Relaxed structures: In0.25Ga0.75As0.3125Sb0.6875/In0.125Al0.75Ga0.125As0.1875Sb0.8125 on InAs(001)

Each layer is strained to the substrate's lattice, and an alloy is one quasirandom cell.

A superlattice of the two layers (Al19As10Ga19In10Sb38), relaxed in r2SCAN:
96
Lattice="8.6069 0 0 0 8.6069 0 0 0 36.5675" pbc="T T T"
In 8.536 0.019 0.739
Ga 0.019 4.29 0.668
Ga 4.307 4.408 0.675
Ga 4.354 8.518 0.703
Sb 2.158 4.302 2.226
Sb 6.47 4.317 2.152
As 6.341 8.584 2.152
Sb 2.237 0 2.299
In 6.412 2.041 3.758
Ga 2.196 2.166 3.807
Ga 2.141 6.438 3.762
In 6.471 6.558 3.787
Sb 0.089 2.11 5.385
Sb 0.121 6.488 5.408
Sb 4.191 6.475 5.356
Sb 4.219 2.123 5.46
Ga 4.272 4.347 6.85
Ga 0.05 4.299 6.874
Ga 0.168 8.601 6.984
Ga 4.165 8.551 6.964
Sb 6.44 4.394 8.306
Sb 6.458 8.501 8.319
Sb 2.189 4.299 8.43
As 2.181 8.58 8.456
Ga 2.259 2.038 9.834
In 6.337 2.149 9.904
Ga 6.44 6.443 9.945
Ga 2.172 6.534 9.891
As 0.023 6.412 11.219
Sb 0.115 2.201 11.318
As 4.279 6.484 11.286
As 4.174 2.099 11.381
Ga 4.218 4.317 12.594
Ga 0.093 4.434 12.685
Ga 4.298 8.57 12.737
In 8.557 8.487 12.834
Sb 6.43 4.314 14.002
As 6.306 8.588 14.163
Sb 2.192 4.35 14.296
Sb 2.246 8.568 14.413
In 6.42 2.105 15.694
In 6.361 6.492 15.714
Ga 2.175 2.182 15.836
Ga 2.229 6.427 15.917
Sb 0.026 6.385 17.32
Sb 0.043 2.209 17.369
Sb 4.251 2.16 17.446
Sb 4.269 6.45 17.533
Al 4.296 0.025 19.013
Al 4.304 4.28 19.017
Al 8.596 4.329 18.958
In 8.601 8.57 19.009
Sb 2.137 4.332 20.528
Sb 6.459 4.316 20.548
Sb 2.235 8.581 20.631
Sb 6.36 8.598 20.664
Al 2.136 2.176 22.05
Al 6.459 2.193 22.132
Al 2.259 6.433 22.16
Al 6.334 6.415 22.187
Sb 4.258 2.19 23.598
Sb 0.012 6.436 23.6
As 4.278 6.413 23.613
Sb 0.038 2.177 23.65
Al 4.278 8.507 24.972
Al 4.191 4.398 25.083
Ga 0.023 8.584 25.11
Al 0.137 4.336 25.212
Sb 6.42 0.048 26.525
Sb 6.421 4.27 26.512
As 2.215 4.361 26.599
Sb 2.187 8.579 26.606
Al 2.187 2.281 27.984
Al 6.423 2.173 28.084
Ga 2.241 6.373 28.101
In 6.347 6.452 28.203
Sb 0.027 2.264 29.547
Sb 4.272 2.159 29.613
Sb 0.112 6.361 29.634
As 4.167 6.443 29.674
Al 4.266 4.4 31.062
Al 4.248 8.505 31.058
In 0.045 0.018 31.203
Al 0.024 4.306 31.242
Sb 2.219 4.33 32.731
Sb 6.382 4.359 32.652
Sb 6.318 8.562 32.717
Sb 2.291 8.583 32.812
Al 2.227 2.171 34.248
Al 6.375 2.18 34.158
Al 6.315 6.434 34.315
Al 2.3 6.438 34.352
Sb 8.583 2.224 35.623
Sb 8.605 6.389 35.683
Sb 4.327 2.161 35.829
As 4.316 6.458 35.816
